Relaxed structures: amorphous Ge47Se36Te17

A learned potential made each cell by melting and quenching, and DFT then relaxed it at 0 K.

A cell of the glass, with its volume free (Ge47Se36Te17), relaxed in r2SCAN+rVV10:
100
Lattice="14.0628 0 0 0 14.0628 0 0 0 14.0628" pbc="T T T"
Se 1.661 12.626 0.05
Se 1.514 8.975 0.149
Se 4.909 0.344 0.364
Ge 12.631 0.629 0.4
Ge 0.999 0.86 0.833
Ge 11.05 2.496 0.833
Te 5.984 7.216 0.855
Se 8.406 13.471 0.864
Te 2.457 4.999 0.973
Ge 10.834 6.245 1.04
Ge 7.166 11.22 1.078
Se 11.747 8.458 1.301
Te 12.703 4.453 1.427
Te 11.822 12.423 1.361
Ge 7.376 4.99 1.601
Te 4.297 10.162 2.394
Se 2.076 1.639 2.617
Ge 2.453 12.291 2.7
Se 9.761 2.19 2.789
Se 9.213 6.446 2.908
Ge 3.95 6.257 3.029
Ge 0.35 6.616 3.038
Se 5.347 4.164 3.072
Se 0.539 10.65 3.073
Te 8.739 10.771 3.218
Ge 2.131 8.704 3.321
Se 13.057 0.353 3.928
Ge 10.532 13.94 3.878
Se 5.799 13.605 3.972
Ge 11.79 3.035 4.556
Te 1.856 5.09 4.633
Ge 7.168 8.876 4.593
Ge 4.25 11.721 4.732
Ge 10.443 5.307 4.764
Te 12.367 7.242 4.833
Ge 7.725 12.465 5.148
Ge 4.798 4 5.608
Ge 0.039 10.077 5.589
Se 11.408 11.649 5.588
Te 3.042 1.099 6.021
Te 2.557 8.944 6.001
Te 5.867 6.478 6.147
Se 6.086 10.664 6.111
Ge 13.097 13.35 6.06
Se 6.833 2.683 6.199
Se 9.137 8.574 6.225
Te 10.178 1.543 6.286
Ge 5.641 0.413 6.495
Se 13.547 3.736 6.706
Ge 8.92 6.065 6.689
Se 0.954 12.09 6.67
Ge 2.012 6.481 7.02
Ge 13.393 6.155 7.062
Ge 12.331 0.908 7.779
Ge 10.757 11.207 7.863
Ge 8.2 3.822 8.076
Ge 8.366 10.297 8.058
Se 12.533 9.547 8.397
Ge 2.838 1.743 8.494
Te 11.09 6.129 8.496
Ge 4.656 6.403 8.542
Ge 11.981 3.337 8.719
Se 3.581 11.976 8.993
Se 2.838 4 9.104
Te 7.93 13.353 9.108
Se 11.627 13.083 9.249
Se 5.513 8.74 9.278
Se 1.126 0.368 9.476
Se 5.004 1.222 9.519
Ge 0.233 10.994 9.589
Se 1.556 8.846 9.816
Te 6.625 5.026 9.997
Se 9.165 9.047 10.118
Ge 3.609 9.899 10.164
Ge 11.628 8.486 10.523
Se 9.815 2.53 10.568
Se 13.533 3.864 10.674
Ge 4.612 13.177 10.743
Ge 9.843 0.017 10.886
Ge 4.525 3.453 10.934
Ge 0.245 1.758 11.18
Ge 6.932 12.549 11.368
Se 3.481 6.456 11.744
Ge 7.604 10.042 11.761
Ge 5.793 8.235 11.875
Te 12.566 10.659 12.033
Se 12.733 0.23 12.109
Se 13.528 6.647 12.353
Se 4.257 10.187 12.424
Se 2.035 2.007 12.823
Te 9.551 5.78 12.849
Ge 3.295 13.859 12.803
Ge 9.566 3.144 12.894
Ge 6.999 0.273 13.204
Ge 1.701 6.791 13.275
Ge 10.065 12.205 13.318
Se 7.246 2.654 13.371
Ge 4.762 5.133 13.499
Ge 13.307 8.682 13.552
Se 8.964 9.921 13.756

A cell of the glass, with its volume free (Ge47Se36Te17), relaxed in r2SCAN+rVV10:
100
Lattice="14.0845 0 0 0 14.0845 0 0 0 14.0845" pbc="T T T"
Ge 12.208 9.817 0.121
Ge 8.124 11.251 0.067
Se 9.792 3.607 0.168
Ge 13.727 13.767 0.637
Se 4.811 5.748 0.729
Se 8.553 7.654 0.703
Te 2.687 2.322 0.846
Ge 11.817 6.1 0.935
Ge 2.74 7.287 1.108
Se 13.491 8.05 1.082
Ge 2.137 13.153 1.105
Se 1.963 10.617 1.289
Te 11.831 12.029 1.396
Se 6.433 2.719 1.468
Se 5.122 13.497 1.725
Te 12.212 1.517 1.854
Ge 8.218 4.37 2.119
Ge 0.341 3.976 2.268
Ge 5.354 10.895 2.262
Ge 4.288 3.895 2.504
Se 7.96 11.081 2.522
Ge 7.203 0.682 2.782
Se 1.909 5.82 2.941
Ge 8.026 8.575 2.905
Se 12.401 5.152 3.332
Se 5.61 8.136 3.31
Se 9.29 2.758 3.811
Ge 13.655 7.274 3.807
Te 1.221 13.311 3.813
Ge 0.001 10.722 3.874
Ge 13.097 0.729 4.172
Se 11.299 8.546 4.189
Ge 9.357 7.003 4.489
Se 2.178 9.57 4.763
Se 5.788 1.357 4.971
Te 5.222 11.664 5.123
Ge 2.479 2.235 5.417
Te 6.536 5.227 5.42
Ge 7.605 2.865 5.458
Te 13.817 2.827 5.586
Ge 5.757 9.036 5.601
Te 11.227 13.74 5.551
Te 8.39 8.882 6.199
Ge 2.317 11.749 6.285
Ge 7.101 13.356 6.283
Se 2.483 4.542 6.476
Se 13.836 6.703 6.464
Ge 11.736 7.988 6.625
Te 13.526 10.899 6.584
Se 10.443 5.759 6.759
Ge 1.097 8.705 6.918
Ge 3.723 8.285 7.067
Ge 4.671 4.621 7.171
Se 2.41 0.734 7.477
Se 8.817 2.325 7.474
Se 9.294 12.221 7.616
Ge 0.109 1.223 7.807
Ge 12.485 13.352 7.966
Ge 9.246 7.184 8.264
Se 5.096 2.68 8.429
Se 5.9 13.529 8.526
Te 3.162 10.333 8.755
Te 4.783 6.555 8.928
Ge 7.283 3.33 9.048
Se 6.87 9.61 9.17
Ge 7.351 5.832 9.277
Ge 9.134 10.524 9.28
Ge 11.008 8.809 9.395
Ge 8.545 13.849 9.459
Ge 5.435 11.45 9.602
Se 0.027 2.862 9.696
Se 11.19 0.537 9.889
Se 12.849 11.165 10.326
Te 10.578 4.795 10.388
Se 3.45 1.321 11.052
Se 7.698 2.241 11.173
Te 13.945 7.454 11.155
Se 8.838 11.932 11.166
Ge 12.341 2.21 11.395
Se 2.69 4.945 11.592
Se 9.822 8.167 11.638
Ge 11.537 12.866 11.741
Ge 1.482 2.535 11.914
Te 6.927 6.074 11.912
Ge 5.066 12.076 12.048
Ge 8.796 4.13 12.193
Ge 13.669 9.916 12.195
Se 2.673 12.382 12.159
Se 13.762 0.17 12.349
Ge 11.584 6.466 12.302
Se 3.314 8.505 12.285
Ge 4.778 4.472 12.751
Ge 1.959 10.256 13.007
Ge 4.532 1.948 13.058
Ge 1.327 6.298 13.225
Te 5.858 9.981 13.398
Ge 5.885 13.973 13.553
Ge 9.802 9.404 13.744
Te 8.491 13.9 13.95
Se 13.668 4.612 13.956

A cell of the glass, with its volume free (Ge47Se36Te17), relaxed in r2SCAN+rVV10:
100
Lattice="14.0371 0 0 0 14.0371 0 0 0 14.0371" pbc="T T T"
Ge 4.506 2.028 0.024
Se 3.868 4.369 0.024
Ge 6.1 12.833 0.687
Se 2.283 1.328 0.751
Te 3.775 7.996 1.112
Se 3.775 11.9 1.101
Ge 5.684 5.962 1.17
Se 10.847 10.544 1.24
Te 8.18 4.109 1.442
Ge 12.538 8.62 1.53
Ge 1.907 3.798 1.587
Ge 5.578 9.839 1.851
Te 5.852 1.233 2.195
Ge 9.649 6.137 2.449
Se 7.883 8.12 2.367
Ge 12.339 12.199 2.528
Te 10.133 0.323 2.592
Se 0.222 10.123 2.71
Se 12.172 4.064 2.778
Ge 3.29 0.693 3.045
Se 1.094 6.405 3.187
Ge 9.612 9.869 3.448
Te 0.084 0.639 3.766
Ge 11.795 1.933 3.842
Se 3.189 3.158 3.833
Se 11.433 7.974 3.944
Se 7.318 12.134 3.87
Ge 7.203 4.192 4.029
Ge 13.707 4.948 4.456
Se 5.342 5.828 4.557
Se 3.429 9.559 4.562
Ge 12.961 9.646 4.64
Ge 2.436 11.977 4.596
Se 9.11 5.503 4.856
Ge 8.944 13.644 4.883
Ge 1.078 2.84 4.966
Se 11.733 11.635 4.989
Ge 2.29 7.326 5.243
Ge 7.307 7.317 5.337
Te 7.413 1.893 5.534
Se 4.391 13.13 5.726
Ge 6.486 11.386 6.049
Se 0.215 8.474 6.324
Te 11.596 2.646 6.358
Ge 5.074 9.287 6.397
Ge 12.983 6.286 6.519
Ge 13.622 13.89 6.635
Te 8.843 9.816 6.702
Se 1.103 11.83 6.769
Ge 4.64 6.295 7.121
Te 1.616 1.656 7.248
Ge 9.314 1.862 7.394
Se 4.364 3.83 7.473
Se 0.954 5.412 7.672
Se 7.126 6.252 7.687
Ge 3.195 12.787 7.906
Te 9.857 13.264 7.991
Ge 7.133 12.76 8.107
Te 10.927 6.848 8.231
Se 3.818 10.246 8.321
Ge 7.332 8.527 8.501
Se 6.005 0.769 8.601
Se 12.337 10.436 8.682
Ge 13.913 3.25 8.986
Ge 1.466 7.376 9.237
Te 9.59 3.427 9.432
Ge 9.914 10.678 9.405
Ge 12.932 8.187 9.48
Ge 4.059 4.202 9.771
Te 13.212 0.262 9.909
Ge 5.63 9.668 9.99
Se 7.107 11.648 10.198
Te 4.13 6.71 10.256
Te 9.175 8.205 10.395
Ge 10.7 13.886 10.451
Se 1.874 3.477 10.712
Ge 6.717 1.087 10.856
Se 12.68 4.713 11.104
Ge 0.826 5.753 11.105
Ge 13.036 11.205 11.121
Ge 9.154 1.585 11.217
Te 6.14 3.614 11.204
Se 3.325 13.372 11.48
Se 10.617 11.91 11.759
Se 12.398 8.71 11.889
Se 2.128 9.87 11.89
Ge 0.371 0.766 12.502
Ge 5.286 0.082 12.627
Ge 4.985 8.473 12.648
Se 6.781 6.65 13.013
Ge 2.367 11.901 13.117
Te 10.076 4.726 13.236
Se 1.235 6.448 13.341
Ge 0.414 8.766 13.382
Ge 9.885 2.048 13.611
Ge 12.821 4.164 13.613
Se 6.726 10.232 13.582
Se 0.152 12.591 13.704
Se 12.387 1.622 13.772
Ge 8.455 8.38 13.88

A cell of the glass, with its volume free (Ge47Se36Te17), relaxed in r2SCAN+rVV10:
100
Lattice="14.1116 0 0 0 14.1116 0 0 0 14.1116" pbc="T T T"
Ge 13.858 5.831 0.136
Se 1.374 9.028 0.202
Se 5.747 3.79 0.333
Te 1.515 2.714 0.521
Ge 6.936 8.131 0.468
Ge 8.083 3.633 0.843
Se 8.205 11.969 0.778
Se 1.379 13.001 0.757
Te 5.003 0.043 1.068
Te 5.034 9.794 1.124
Te 12.072 4.307 1.357
Ge 7.637 14.105 1.539
Se 3.508 6.09 1.651
Se 12.221 9.318 1.817
Se 11.11 13.787 1.89
Ge 3.519 2.199 2.125
Ge 0.382 9.525 2.339
Te 8.421 7.877 2.625
Ge 13.042 1.026 2.786
Ge 1.052 11.857 2.772
Ge 1.375 5.899 2.996
Se 8.562 3.74 3.112
Ge 4.528 4.334 3.16
Ge 6.321 9.37 3.395
Se 2.233 0.964 3.749
Ge 13.172 4.433 3.759
Ge 7.043 5.597 3.793
Se 3.152 11.596 3.992
Ge 10.929 12.835 4.02
Ge 7.566 13.863 4.027
Se 1.154 8.141 4.098
Se 9.766 10.759 4.116
Se 11.651 2.524 4.396
Ge 7.398 11.406 4.357
Te 11.422 6.434 4.497
Se 5.753 1.08 4.647
Te 13.545 12.98 4.689
Se 2.67 4.812 4.909
Se 5.087 8.076 5.002
Ge 0.926 2.999 5.143
Ge 3.703 13.826 5.348
Ge 12.222 8.87 5.547
Te 9.502 0.201 5.708
Ge 1.964 10.328 5.928
Se 8.043 5.36 6.102
Ge 4.424 9.889 6.505
Se 6.282 11.481 6.485
Ge 5.518 3.365 6.727
Se 9.838 8.496 6.675
Ge 11.395 3.173 6.831
Ge 10.365 6.016 6.976
Te 13.797 4.466 7.24
Se 1.82 1.344 7.406
Se 13.902 8.29 7.388
Ge 6.832 7.14 7.479
Te 12.329 0.813 8.02
Se 11.698 11.42 8.012
Ge 7.206 0.29 8.2
Te 4.623 5.539 8.173
Ge 3.986 1.985 8.291
Se 7.382 2.721 8.261
Te 1.639 11.813 8.342
Ge 10.354 9.626 8.733
Se 4.787 9.296 8.834
Ge 0.224 2.431 8.946
Ge 13.613 10.238 9.025
Se 4.765 13.818 9.056
Ge 13.548 6.691 9.356
Se 8.268 10.438 9.505
Se 8.136 6.531 9.633
Ge 2.763 9.963 9.936
Se 10.391 3.658 10.122
Ge 10.916 1.391 10.182
Ge 6.3 4.724 10.206
Te 11.269 7.92 10.511
Te 8.752 14.037 10.544
Te 3.62 3.027 10.73
Te 1.481 7.834 10.823
Ge 6.853 8.35 10.823
Ge 3.851 0.408 11.252
Se 1.55 13.96 11.391
Ge 0.763 2.237 11.634
Ge 12.821 9.83 11.722
Se 5.057 6.495 11.8
Se 13.328 5.102 11.926
Ge 8.779 11.03 11.856
Ge 7.354 1.857 11.974
Se 3.443 10.989 11.973
Te 12.383 1.001 12.295
Se 11.083 11.493 12.299
Ge 11.377 3.694 12.469
Ge 5.827 13.985 12.647
Se 8.582 8.601 12.838
Ge 1.07 11.302 12.953
Ge 6.522 11.532 13.041
Se 8.806 5.304 13.423
Ge 6.437 5.934 13.588
Ge 2.22 5.164 13.724
Ge 13.088 8.24 13.867
Se 8.858 1.524 14.082

A cell of the glass, with its volume free (Ge47Se36Te17), relaxed in r2SCAN+rVV10:
100
Lattice="14.1447 0 0 0 14.1447 0 0 0 14.1447" pbc="T T T"
Se 13.183 9.578 0.168
Ge 5.114 6.146 0.411
Te 6.286 12.987 0.648
Ge 3.244 4.575 0.662
Te 12.432 13.554 0.735
Te 0.525 2.304 0.953
Te 4.708 8.652 1.095
Ge 6.256 1.514 1.345
Ge 11.188 8.544 1.32
Se 9.628 10.636 1.449
Se 6.977 5.147 1.537
Ge 0 11.588 1.628
Ge 2.832 1.175 1.886
Te 0.028 6.375 1.857
Se 11.39 2.7 2.473
Ge 8.862 2.381 2.817
Ge 0.753 4.023 2.888
Ge 11.385 0.389 2.977
Se 9.072 14.038 3.023
Se 3.145 4.202 3.074
Se 8.277 8.191 3.179
Se 1.328 13.764 3.224
Ge 5.951 8.454 3.32
Se 1.797 9.884 3.25
Ge 2.136 7.343 3.441
Ge 11.051 11.299 3.358
Se 11.88 8.977 3.744
Se 5.525 10.771 4.001
Te 10.832 5.527 4.396
Se 4.811 0.186 4.658
Se 4.898 6.993 4.84
Ge 3.205 10.594 5.028
Ge 2.763 13.125 4.968
Se 12.321 0.021 5.137
Se 6.369 3.69 5.102
Ge 8.877 6.985 5.138
Se 0.201 3.486 5.158
Ge 9.784 3.219 5.274
Ge 13.787 9.539 5.462
Ge 12.164 2.381 5.688
Se 0.914 7.408 5.689
Te 9.355 11.26 5.831
Ge 6.784 5.887 5.856
Ge 6.687 11.219 6.129
Ge 9.874 8.734 6.62
Ge 5.73 13.438 6.665
Ge 12.996 5.985 6.964
Se 1.822 13.795 7.05
Te 7.931 0.496 7.202
Ge 3.49 9.064 7.169
Se 12.185 8.43 7.259
Ge 6.894 2.878 7.363
Te 3.269 4.403 7.351
Se 9.066 3.971 7.506
Se 12.827 2.009 8.033
Te 5.832 9.838 8.105
Ge 3.821 13.399 8.318
Te 6.489 6.205 8.436
Ge 3.859 6.782 8.38
Te 12.232 11.648 8.689
Se 8.909 8.712 8.781
Se 1.93 9.811 8.867
Se 0.554 6.312 9.05
Ge 5.125 3.586 9.199
Se 11.198 5.686 9.198
Ge 1.284 3.92 9.253
Ge 11.629 3.39 9.568
Ge 10.508 14.104 9.611
Ge 4.058 1.229 9.78
Ge 10.166 10.447 9.842
Ge 3.151 11.578 9.867
Se 9.795 2.42 10.746
Te 8.624 12.285 10.686
Ge 13.025 6.181 10.977
Ge 3.629 6.609 10.969
Se 6.012 0.572 11.063
Ge 13.056 12.129 11.12
Se 2.879 4.355 11.207
Te 1.795 0.89 11.347
Ge 1.336 12.399 11.345
Se 13.237 3.627 11.369
Ge 9.118 6.771 11.4
Se 12.165 0.145 11.482
Se 11.07 8.954 11.494
Se 4.821 10.992 11.5
Se 7.231 4.7 11.64
Ge 5.822 6.586 12.242
Se 7.392 8.353 12.292
Se 2.236 7.705 12.546
Ge 5.009 13.167 12.567
Ge 11.762 10.846 12.823
Ge 11.245 2.773 12.878
Ge 1.218 5.475 13.438
Te 4.647 2.636 13.592
Te 10.501 5.41 13.645
Ge 3.033 0.067 13.652
Ge 8.173 4.283 13.834
Te 1.937 11.598 13.791
Ge 10.067 12.474 13.881
Se 8.409 1.952 14.076

A cell of the glass, with its volume free (Ge47Se36Te17), relaxed in r2SCAN+rVV10:
100
Lattice="14.0394 0 0 0 14.0394 0 0 0 14.0394" pbc="T T T"
Ge 2.597 11.544 0.247
Se 8.699 5.046 0.544
Se 0.563 10.078 0.693
Se 9.401 1.397 1.026
Ge 7.63 2.99 1.008
Ge 8.815 12.707 1.093
Se 4.388 9.893 1.279
Ge 2.428 2.743 1.416
Te 12.6 3.33 1.392
Se 8.763 9.874 1.476
Ge 4.397 0.098 1.563
Se 1.741 5.03 1.691
Ge 13.181 11.909 1.814
Ge 0.449 1.111 1.886
Ge 11.269 6.267 2.156
Ge 2.747 8.185 2.216
Ge 6.715 7.64 2.416
Se 6.257 12.948 2.6
Te 2.162 12.805 2.7
Ge 10.514 8.699 2.874
Se 4.558 6.514 3.101
Te 4.243 2.312 3.311
Ge 6.712 3.326 3.265
Ge 5.001 11.059 3.331
Se 12.001 10.518 3.444
Se 11.193 0.232 3.608
Ge 11.655 2.592 3.744
Te 13.403 7.18 3.659
Ge 0.826 5.031 3.902
Ge 7.45 5.63 3.942
Se 7.682 1.554 4.453
Te 10.038 4.612 4.519
Se 2.369 9.19 4.514
Te 6.649 9.427 4.534
Ge 3.113 11.53 4.89
Ge 13.729 3.141 5.036
Se 9.793 8.295 5.234
Se 1.274 1.428 5.321
Ge 4.432 7.736 5.349
Se 2.554 5.373 5.6
Ge 11.344 13.426 5.872
Ge 11.535 6.605 5.954
Ge 4.048 0.231 6.18
Se 6.658 5.423 6.161
Se 13.506 12.428 6.228
Se 9.913 11.656 6.365
Ge 11.963 10.26 6.559
Te 6.363 12.921 6.705
Ge 7.293 1.629 6.934
Se 13.194 4.114 7.171
Ge 7.6 7.494 7.205
Se 0.299 7.915 7.188
Te 10.83 1.446 7.285
Se 4.679 2.512 7.332
Ge 0.974 5.671 7.376
Ge 0.336 0.558 7.463
Ge 1.973 11.253 7.719
Se 4.155 9.994 7.975
Se 2.67 13.637 8.162
Te 9.744 6.575 8.575
Ge 9.038 3.961 8.703
Te 5.514 6.865 9.071
Ge 5.467 11.921 9.142
Se 11.864 9.967 9.218
Te 7.845 10.419 9.331
Se 2.141 5.057 9.468
Ge 13.807 8.426 9.588
Ge 5.083 2.34 9.69
Se 6.771 0.662 9.911
Ge 10.431 0.874 9.911
Ge 0.891 2.693 10.097
Se 10.995 3.27 10.081
Ge 2.916 8.945 10.13
Se 12.613 6.301 10.151
Se 12.737 0.104 10.564
Ge 5.677 4.663 10.613
Te 1.581 11.366 10.577
Ge 6.438 8.734 10.735
Se 7.901 3.982 11.079
Ge 12.889 11.352 11.054
Te 3.148 1.359 11.236
Ge 0.533 5.754 11.272
Ge 9.533 11.379 11.557
Se 4.619 9.743 11.791
Ge 8.207 0.926 11.902
Ge 9.577 5.56 12.188
Se 0.382 3.666 12.349
Ge 13.706 9.153 12.54
Se 1.436 7.432 12.696
Te 7.614 7.536 12.714
Te 4.369 5.299 12.767
Se 7.667 12.535 12.819
Ge 12.303 0.514 12.936
Ge 9.541 9.346 13.253
Ge 10.859 2.656 13.439
Ge 3.877 2.836 13.361
Se 0.566 0.284 13.596
Se 6.078 1.717 13.657
Te 11.608 7.737 13.664
Te 11.307 12.243 13.858
